Relaxed structures from a DFT study of a free-standing (101) film of 6 cation layers cut from tetragonal (P42/nmc) HfO2; indexed on a 3.6 × 3.6 × 5.2 Å cell, bare, doped with 1 Be for Hf and 1 O vacancy per 45 Å² cell

They can include metastable forms, forms that only their symmetry keeps from distorting, and reference structures, such as a clean host or a free molecule. Many lattices were held, and may come from another functional. Learned potentials proposed many of the starting structures, and made any amorphous part.

A film (1 Be, 23 Hf and 47 O atoms), relaxed in r2SCAN+rVV10:
71
Lattice="7.1306 0 0 3.5653 6.2695 0 0 0 30.8" pbc="T T F"
O 4.079 5.96 7.021
O 3.559 0.29 7.119
O 8.69 3.476 7.238
O 5.334 3.449 7.649
Hf 1.648 1.097 7.9
Hf 3.321 4.362 7.979
Hf 7.105 4.606 8.03
Hf 5.012 1.431 8.232
O 8.899 5.685 8.694
O 7.052 1.631 8.817
O 3.241 2.307 8.788
O 5.786 5.872 9.172
O 7.568 3.973 9.922
O 3.566 4.538 9.999
O 5.024 1.429 10.302
Hf 6.888 2.309 10.933
Hf 8.781 5.503 10.852
O 1.727 1.558 10.955
Hf 3.426 2.655 11.032
Hf 5.105 5.717 11.13
O 5.324 3.693 11.61
O 6.811 0.278 11.678
O 7.081 5.882 11.804
O 9.349 3.962 12.097
O 4.013 1.991 12.893
O 7.13 2.541 12.969
O 5.048 5.727 13.276
Hf 5.235 3.53 13.794
Hf 3.328 0.337 13.908
O 8.878 5.861 13.91
Hf 7.025 0.662 14.013
Hf 8.688 3.745 14.091
O 1.775 1.728 14.593
O 6.835 4.566 14.633
O 3.531 3.92 14.757
O 5.795 1.989 15.058
O 0.464 0.017 15.871
O 3.584 0.562 15.932
O 8.633 3.77 16.24
Hf 1.686 1.552 16.784
O 5.325 3.893 16.844
Hf 3.354 4.621 16.887
Hf 5.135 1.791 17.03
Hf 7.027 4.962 16.953
O 8.945 6.034 17.548
O 3.292 2.593 17.565
O 7.098 1.953 17.716
O 2.251 0.009 18.024
O 7.541 4.353 18.827
O 3.643 4.811 18.955
O 5.083 1.87 19.206
O 1.753 1.907 19.739
Hf 8.801 5.886 19.672
Hf 6.942 2.631 19.831
Hf 3.45 2.968 20.018
Hf 5.165 6.041 20.049
O 6.824 0.556 20.602
O 3.634 0.231 20.688
O 5.552 4.037 20.68
O 9.183 4.355 20.918
O 7.212 2.698 21.924
O 3.429 2.587 21.954
Be 6.374 4.032 22.09
O 5.161 6.135 22.06
Hf 3.371 0.715 22.804
Hf 7.131 0.761 22.927
Hf 9.036 3.743 22.878
O 7.265 4.901 23.037
O 5.218 1.13 23.353
O 3.083 5.135 23.533
O 1.733 1.764 23.779

A film (1 Be, 23 Hf and 47 O atoms), relaxed in r2SCAN+rVV10:
71
Lattice="7.1306 0 0 3.5653 6.2695 0 0 0 30.5" pbc="T T F"
O 3.566 0.21 7.025
O 7.138 0.212 7.018
O 5.349 3.633 7.208
O 8.908 3.64 7.203
Hf 3.562 4.585 7.842
Hf 7.13 4.583 7.839
Hf 1.774 1.358 7.934
Hf 5.34 1.369 7.939
O 3.558 2.267 8.51
O 7.129 2.257 8.523
O 5.343 5.751 8.745
O 8.92 5.754 8.742
O 3.564 4.383 9.91
O 7.132 4.386 9.901
O 1.784 1.595 10.145
O 5.338 1.603 10.138
Hf 3.559 2.497 10.736
Hf 7.128 2.495 10.738
Hf 5.346 5.601 10.795
Hf 8.909 5.594 10.791
O 3.567 0.199 11.384
O 7.123 0.213 11.361
O 5.355 3.707 11.621
O 8.903 3.71 11.628
O 3.561 2.313 12.812
O 7.13 2.308 12.827
O 5.337 5.837 13.094
O 8.919 5.825 13.113
Hf 3.564 0.44 13.69
Hf 7.128 0.441 13.685
Hf 5.345 3.55 13.684
Hf 8.913 3.563 13.708
O 3.577 4.4 14.313
O 7.115 4.425 14.273
O 1.797 1.68 14.561
O 5.326 1.692 14.564
O 7.122 0.274 15.728
O 3.572 0.264 15.762
O 8.897 3.817 16.004
O 5.361 3.775 16.055
Hf 1.773 1.516 16.611
Hf 5.341 1.562 16.637
Hf 3.576 4.664 16.62
Hf 7.125 4.661 16.609
O 3.522 2.402 17.206
O 7.157 2.366 17.259
O 8.96 5.901 17.449
O 5.298 5.943 17.487
O 3.665 4.49 18.723
O 7.081 4.544 18.657
O 5.31 1.78 18.928
O 1.796 1.667 19.125
Hf 8.862 5.749 19.45
Hf 7.093 2.65 19.631
Hf 5.274 5.742 19.596
Hf 3.555 2.629 19.65
O 6.947 0.254 20.316
O 3.686 0.283 20.359
O 8.878 3.981 20.422
O 5.512 3.847 20.527
O 7.32 2.363 21.593
O 3.366 2.467 21.616
O 5.288 5.9 21.765
Be 5.95 4.478 21.903
Hf 3.438 0.654 22.531
Hf 8.896 3.511 22.487
Hf 7.157 0.554 22.556
O 7.235 4.774 22.732
O 3.032 4.92 22.995
O 5.278 1.006 23.089
O 1.769 1.572 23.482

A film (1 Be, 23 Hf and 47 O atoms), relaxed in r2SCAN+rVV10:
71
Lattice="7.1306 0 0 3.5653 6.2695 0 0 0 30.1" pbc="T T F"
O 7.081 0.249 6.989
O 3.552 0.254 6.995
O 5.32 3.689 7.172
O 8.884 3.67 7.177
Hf 3.54 4.625 7.809
Hf 7.1 4.622 7.812
Hf 1.758 1.423 7.908
Hf 5.318 1.379 7.904
O 3.541 2.309 8.486
O 7.097 2.3 8.482
O 5.318 5.8 8.701
O 8.886 5.785 8.728
O 3.544 4.429 9.878
O 7.105 4.42 9.874
O 1.754 1.645 10.102
O 5.315 1.63 10.114
Hf 3.538 2.538 10.706
Hf 7.095 2.532 10.697
Hf 5.302 5.635 10.746
Hf 8.882 5.637 10.788
O 3.516 0.235 11.34
O 7.102 0.258 11.346
O 5.327 3.748 11.578
O 8.906 3.741 11.607
O 3.619 2.328 12.786
O 7.097 2.365 12.782
O 5.291 5.835 13.056
O 8.877 5.905 13.085
Hf 3.483 0.467 13.627
Hf 5.291 3.591 13.639
Hf 7.117 0.496 13.684
Hf 8.814 3.569 13.687
O 3.488 4.405 14.257
O 7.06 4.489 14.256
O 1.758 1.723 14.503
O 5.44 1.728 14.575
O 0.276 0.194 15.731
O 3.473 0.372 15.684
O 8.77 3.774 15.971
O 5.297 3.877 16.055
Hf 3.391 4.633 16.497
Hf 5.217 1.666 16.583
Hf 7.059 4.79 16.559
Hf 1.723 1.447 16.728
O 3.476 2.497 17.167
O 8.9 6.01 17.234
O 7.035 2.26 17.275
O 5.727 6.005 17.789
O 3.385 4.645 18.52
O 7.439 4.434 18.597
O 5.172 1.758 18.873
O 1.744 2.024 19.011
Be 6.199 5.408 19.242
Hf 8.962 5.834 19.296
Hf 3.487 2.882 19.439
Hf 6.983 2.576 19.478
O 5.471 4.127 20.046
O 3.634 0.09 20.265
O 6.801 0.54 20.384
O 9.141 4.179 20.595
O 3.895 2.567 21.48
O 7.004 2.704 21.634
O 5.29 5.973 21.846
Hf 5.356 4.038 22.057
Hf 3.489 0.663 22.236
Hf 7.189 0.721 22.335
Hf 8.906 3.776 22.494
O 5.332 0.801 23.041
O 3.48 4.75 22.994
O 7.235 4.847 22.952
O 1.849 1.822 23.111

A film (1 Be, 23 Hf and 47 O atoms), relaxed in r2SCAN+rVV10:
71
Lattice="7.1306 0 0 3.5653 6.2695 0 0 0 30.5" pbc="T T F"
O 3.507 0.243 6.983
O 7.073 0.242 6.987
O 5.3 3.671 7.169
O 8.871 3.664 7.172
Hf 3.519 4.616 7.803
Hf 7.084 4.617 7.805
Hf 1.747 1.401 7.904
Hf 5.312 1.394 7.901
O 3.528 2.289 8.488
O 7.086 2.298 8.475
O 5.299 5.784 8.707
O 8.856 5.786 8.706
O 3.504 4.417 9.866
O 7.09 4.416 9.873
O 1.737 1.636 10.105
O 5.312 1.624 10.112
Hf 3.528 2.529 10.708
Hf 7.087 2.531 10.704
Hf 5.307 5.631 10.752
Hf 8.873 5.627 10.757
O 3.519 0.243 11.329
O 7.095 0.226 11.353
O 8.87 3.736 11.601
O 5.289 3.751 11.579
O 3.552 2.339 12.793
O 7.036 2.338 12.77
O 5.316 5.855 13.068
O 8.866 5.878 13.058
Hf 3.521 0.465 13.638
Hf 7.097 0.468 13.641
Hf 5.313 3.593 13.659
Hf 8.88 3.616 13.672
O 3.523 4.47 14.229
O 7.101 4.438 14.256
O 1.703 1.737 14.483
O 5.317 1.7 14.547
O 3.417 0.28 15.691
O 7.148 0.277 15.749
O 5.301 3.895 15.974
O 8.897 3.873 16.016
Hf 1.761 1.489 16.534
Hf 5.352 1.577 16.573
Hf 3.543 4.694 16.636
Hf 7.08 4.694 16.643
O 3.586 2.43 17.123
O 7.087 2.445 17.093
O 8.762 6.027 17.482
O 5.367 5.936 17.628
O 1.766 1.871 18.665
O 7.217 4.409 18.731
O 3.27 4.505 18.674
O 5.365 1.906 18.956
Be 1.868 0.256 19.143
Hf 3.505 2.621 19.344
Hf 7.193 2.521 19.517
Hf 8.727 5.571 19.497
O 3.362 0.493 19.977
O 0.491 0.344 20.081
O 8.796 3.675 20.49
O 3.982 2.777 21.32
O 6.658 2.351 21.479
O 8.964 5.979 21.615
O 5.736 5.571 22.043
Hf 0.385 0.308 22.07
Hf 3.677 0.851 22.142
Hf 9.033 3.78 22.491
O 1.846 1.72 22.707
Hf 5.508 3.524 22.734
O 3.605 4.722 23.115
O 4.803 1.803 23.517
O 7.362 4.052 23.452

A film (1 Be, 23 Hf and 47 O atoms), relaxed in r2SCAN+rVV10:
71
Lattice="7.1306 0 0 3.5653 6.2695 0 0 0 30.5" pbc="T T F"
O 4.084 6.041 6.992
O 3.562 0.374 7.09
O 8.694 3.559 7.206
O 5.337 3.531 7.619
Hf 1.652 1.178 7.873
Hf 3.324 4.443 7.947
Hf 7.108 4.688 8.002
Hf 5.016 1.515 8.201
O 8.903 5.768 8.66
O 7.056 1.71 8.791
O 3.243 2.39 8.761
O 5.792 5.956 9.145
O 7.574 4.052 9.89
O 3.57 4.621 9.967
O 5.027 1.511 10.27
Hf 8.786 5.588 10.814
O 1.735 1.641 10.939
Hf 6.892 2.39 10.909
Hf 3.436 2.741 10.999
Hf 5.103 5.798 11.106
O 6.811 0.362 11.645
O 5.331 3.776 11.579
O 7.087 5.963 11.771
O 9.351 4.045 12.06
O 4.039 2.076 12.863
O 7.118 2.621 12.949
O 5.045 5.804 13.244
Hf 5.246 3.593 13.783
Hf 3.32 0.429 13.853
O 8.88 5.95 13.893
Hf 7.024 0.745 14.015
Hf 8.691 3.834 14.042
O 1.788 1.82 14.517
O 6.839 4.662 14.599
O 3.534 4.019 14.713
O 5.842 2.082 15.099
O 0.538 0.098 15.854
O 3.567 0.673 15.867
O 8.603 3.804 16.186
Hf 1.723 1.657 16.704
Hf 3.376 4.673 16.845
Hf 7.063 5.091 16.824
O 5.383 3.984 16.877
Hf 5.162 1.906 17.148
O 3.316 2.686 17.426
O 8.967 6.105 17.394
O 7.209 1.981 17.909
O 2.368 0.14 18.007
O 7.648 4.457 18.693
O 3.659 5.109 18.832
O 4.974 1.711 19.261
Hf 8.958 5.874 19.53
Hf 7.355 2.827 19.854
Hf 5.202 6.003 19.865
O 1.994 1.798 20.03
Be 3.656 1.825 20.293
O 5.721 4.074 20.444
O 6.917 0.442 20.737
O 3.773 0.204 20.775
O 8.777 4.234 20.867
O 3.829 2.544 21.837
O 7.021 2.599 22.05
O 5.305 5.87 22.086
Hf 5.37 3.858 22.36
Hf 8.939 3.65 22.712
Hf 3.529 0.573 22.754
Hf 7.205 0.64 22.758
O 3.417 4.765 23.261
O 7.302 4.805 23.309
O 5.364 0.912 23.487
O 1.845 1.672 23.508

A film (1 Be, 23 Hf and 47 O atoms), relaxed in r2SCAN+rVV10:
71
Lattice="7.1306 0 0 3.5653 6.2695 0 0 0 30.6" pbc="T T F"
O 7.034 0.913 6.999
O 8.798 3.812 7.224
O 3.6 0.424 7.336
O 5.369 3.655 7.351
Hf 1.627 1.507 8.02
Hf 5.386 1.568 7.994
Hf 7.103 4.717 7.957
Hf 3.514 4.513 8.115
O 3.381 2.583 8.662
O 5.041 5.868 8.696
O 9.125 5.811 8.807
O 7.207 2.536 8.879
O 6.963 4.742 9.984
O 5.238 1.742 10.109
O 1.835 1.496 10.313
O 3.703 4.488 10.257
Hf 8.908 5.714 10.82
Hf 3.502 2.509 10.909
Hf 7.083 2.56 10.94
Hf 5.334 5.731 10.925
O 6.993 0.497 11.443
O 8.756 3.762 11.506
O 3.695 0.374 11.555
O 5.515 3.644 11.91
O 3.227 2.381 13.011
O 8.992 5.689 13.104
O 5.324 6.065 13.05
O 7.478 2.343 13.223
Hf 3.691 0.461 13.704
Hf 8.909 3.718 13.69
Hf 7.088 0.426 13.823
Hf 5.427 3.557 14.002
O 5.346 1.602 14.346
O 3.599 4.471 14.392
O 7.135 4.673 14.363
O 3.137 0.588 15.635
O 0.58 0.315 15.687
O 8.805 3.454 15.832
O 5.408 3.977 16.075
Hf 3.453 4.572 16.543
Hf 7.146 4.977 16.577
O 8.977 5.977 16.8
Hf 1.795 1.533 16.914
Be 5.649 1.117 17.403
O 3.464 2.694 17.428
O 6.953 1.951 17.453
O 5.814 5.951 17.803
O 7.771 4.286 18.554
O 3.447 4.897 18.675
O 5.086 1.355 18.912
O 1.788 1.728 19.186
Hf 6.938 2.582 19.415
Hf 3.58 2.806 19.491
Hf 5.091 5.853 19.694
Hf 8.859 5.657 19.832
O 5.362 3.822 20.005
O 6.976 0.583 20.33
O 6.98 6.077 20.438
O 2.291 3.886 20.726
O 4.112 2.109 21.48
O 7.153 2.767 21.527
O 5.031 5.72 21.922
O 8.94 5.946 22.073
Hf 3.337 0.351 22.393
Hf 7.085 0.937 22.431
Hf 5.229 3.549 22.553
Hf 8.831 3.789 22.658
O 1.826 1.697 23.105
O 7.043 4.713 23.273
O 3.502 4.06 23.431
O 5.826 1.953 23.601

A film (1 Be, 23 Hf and 47 O atoms), relaxed in r2SCAN+rVV10:
71
Lattice="7.1306 0 0 3.5653 6.2695 0 0 0 30.2" pbc="T T F"
O 3.546 0.362 7.007
O 7.161 0.364 7.002
O 5.353 3.795 7.166
O 8.917 3.764 7.198
Hf 3.574 4.729 7.821
Hf 7.131 4.726 7.823
Hf 1.784 1.506 7.928
Hf 5.351 1.503 7.897
O 3.596 2.418 8.495
O 7.107 2.416 8.499
O 5.349 5.876 8.742
O 8.922 5.903 8.692
O 3.517 4.533 9.889
O 7.189 4.537 9.886
O 5.35 1.687 10.129
O 1.787 1.767 10.084
Hf 3.586 2.634 10.696
Hf 7.116 2.633 10.707
Hf 5.351 5.723 10.795
Hf 8.919 5.751 10.756
O 3.535 0.367 11.361
O 7.167 0.354 11.359
O 5.364 3.841 11.547
O 8.909 3.804 11.595
O 7.01 2.439 12.808
O 3.698 2.479 12.801
O 8.909 5.982 13.017
O 5.36 5.86 13.154
Hf 8.92 3.684 13.598
Hf 3.589 0.597 13.658
Hf 7.118 0.571 13.704
Hf 5.354 3.605 13.726
O 1.836 1.836 14.392
O 7.241 4.429 14.392
O 3.435 4.562 14.354
O 5.337 1.763 14.73
O 3.362 0.279 15.635
O 0.261 0.41 15.702
O 5.286 3.922 15.863
O 8.943 3.615 16.308
Be 5.315 2.33 16.409
Hf 1.938 1.496 16.451
Hf 3.533 4.868 16.529
Hf 7.133 4.711 16.555
O 3.905 2.282 17.348
O 5.397 5.84 17.32
O 6.679 2.484 17.375
O 8.893 5.856 17.383
O 1.751 1.643 18.678
O 3.697 4.65 18.716
O 7.006 4.668 18.802
Hf 3.497 2.645 19.344
Hf 8.894 5.643 19.345
Hf 5.328 5.931 19.291
Hf 7.173 2.661 19.351
O 3.741 0.613 19.961
O 6.932 0.59 19.968
O 8.925 3.706 20.045
O 5.325 3.081 20.184
O 5.354 5.62 21.292
O 3.283 2.458 21.596
O 7.384 2.472 21.574
O 8.881 5.668 21.585
Hf 3.468 0.463 22.202
Hf 7.183 0.468 22.208
Hf 5.34 3.495 22.235
Hf 8.897 3.766 22.22
O 5.349 1.53 22.919
O 3.647 4.59 22.944
O 7.022 4.569 22.973
O 1.756 0.992 23.198

A film (1 Be, 23 Hf and 47 O atoms), relaxed in r2SCAN+rVV10:
71
Lattice="7.1306 0 0 3.5653 6.2695 0 0 0 30.6" pbc="T T F"
O 8.867 4.186 7.003
O 7.047 0.648 7.267
O 5.428 3.579 7.326
O 3.638 0.518 7.376
Hf 5.353 1.612 7.946
Hf 3.441 4.667 8.044
Hf 7.191 4.686 8.02
Hf 1.776 1.356 8.16
O 3.263 2.727 8.666
O 5.228 5.713 8.707
O 7.466 2.695 8.798
O 9.005 5.727 8.963
O 5.304 1.903 9.944
O 6.988 4.719 10.168
O 1.939 1.356 10.334
O 3.73 4.539 10.312
Hf 7.094 2.576 10.858
Hf 3.599 2.557 10.959
Hf 5.328 5.616 10.967
Hf 8.937 5.58 10.959
O 6.949 0.499 11.464
O 8.825 3.655 11.524
O 3.958 0.523 11.756
O 5.496 3.505 11.961
O 7.37 2.347 12.985
O 3.34 2.579 13.047
O 5.37 6.054 12.981
O 9.173 5.508 13.346
Be 6.002 3.155 13.496
Hf 7.177 0.486 13.71
Hf 3.565 0.671 13.785
Hf 8.804 3.537 13.797
O 6.838 4.266 14.354
O 5.415 1.682 14.454
O 1.904 1.639 14.757
O 3.885 6.095 15.612
O 8.974 4.106 15.821
O 3.68 0.198 15.906
O 5.076 3.637 16.203
Hf 6.938 4.427 16.434
Hf 5.168 1.604 16.627
Hf 1.672 1.191 16.701
O 7.124 2.287 16.722
Hf 3.454 4.601 16.915
O 3.265 2.366 17.341
O 5.403 5.654 17.669
O 9.337 6.168 17.725
O 7.586 4.192 18.49
O 5.3 2.25 18.808
O 1.471 1.61 18.968
O 3.566 4.457 19.039
Hf 3.346 2.42 19.503
Hf 8.766 5.509 19.579
O 3.507 0.322 19.711
Hf 5.111 5.849 19.72
Hf 6.996 2.668 19.751
O 6.807 0.455 20.321
O 8.916 3.627 20.616
O 5.794 4.178 20.7
O 4.009 2.285 21.455
O 1.706 0.252 21.81
O 8.594 5.852 21.846
O 7.121 2.471 21.923
Hf 6.796 0.459 22.39
Hf 5.33 3.548 22.599
Hf 8.675 3.795 22.634
Hf 3.437 0.786 22.728
O 3.559 4.705 22.968
O 6.911 4.682 23.384
O 5.345 1.602 23.509
O 2.301 2.196 23.597

A film (1 Be, 23 Hf and 47 O atoms), relaxed in r2SCAN+rVV10:
71
Lattice="7.1306 0 0 3.5653 6.2695 0 0 0 30.6" pbc="T T F"
O 7.085 1.036 6.986
O 8.863 3.861 7.193
O 3.678 0.455 7.313
O 5.439 3.696 7.372
Hf 7.177 4.765 7.924
Hf 1.674 1.562 8.014
Hf 5.423 1.585 8.015
Hf 3.554 4.524 8.1
O 3.437 2.606 8.632
O 5.048 5.911 8.668
O 9.254 5.863 8.835
O 7.295 2.622 8.913
O 7.09 5.003 9.923
O 5.252 1.746 10.141
O 1.981 1.461 10.332
O 3.753 4.483 10.265
Hf 5.358 5.713 10.818
Hf 8.946 5.675 10.893
Hf 3.57 2.539 10.976
Hf 7.125 2.51 10.95
O 7.055 0.502 11.412
O 8.768 3.71 11.463
O 5.71 3.783 11.812
O 3.842 0.366 11.864
O 3.457 2.596 13.027
O 5.268 5.862 13.039
O 7.409 2.337 13.053
Be 5.871 4.423 13.204
O 9.394 5.41 13.166
Hf 8.873 3.518 13.738
Hf 7.144 0.509 13.773
Hf 3.587 0.61 13.897
O 6.995 4.602 14.255
O 5.358 1.263 14.664
O 2.004 1.631 14.771
O 4.013 6.041 15.62
O 8.986 4.126 15.781
O 3.582 0.166 16.113
O 5.109 3.592 16.101
Hf 6.96 4.374 16.445
Hf 1.695 1.118 16.73
Hf 5.154 1.561 16.691
O 7.139 2.249 16.678
Hf 3.488 4.556 16.91
O 3.261 2.397 17.362
O 5.359 5.56 17.719
O 9.391 6.131 17.736
O 7.597 4.152 18.479
O 5.304 2.229 18.834
O 1.468 1.567 18.965
O 3.554 4.419 19.076
Hf 3.336 2.392 19.517
Hf 8.773 5.473 19.579
O 3.508 0.287 19.696
Hf 5.101 5.807 19.74
Hf 7.005 2.632 19.772
O 6.802 0.432 20.337
O 8.897 3.588 20.625
O 5.807 4.146 20.718
O 4.005 2.253 21.469
O 1.704 0.222 21.83
O 7.119 2.436 21.945
O 8.588 5.817 21.854
Hf 6.789 0.425 22.405
Hf 5.329 3.514 22.613
Hf 8.669 3.764 22.648
Hf 3.434 0.756 22.745
O 3.556 4.672 22.976
O 6.908 4.648 23.402
O 5.341 1.567 23.524
O 2.302 2.169 23.614
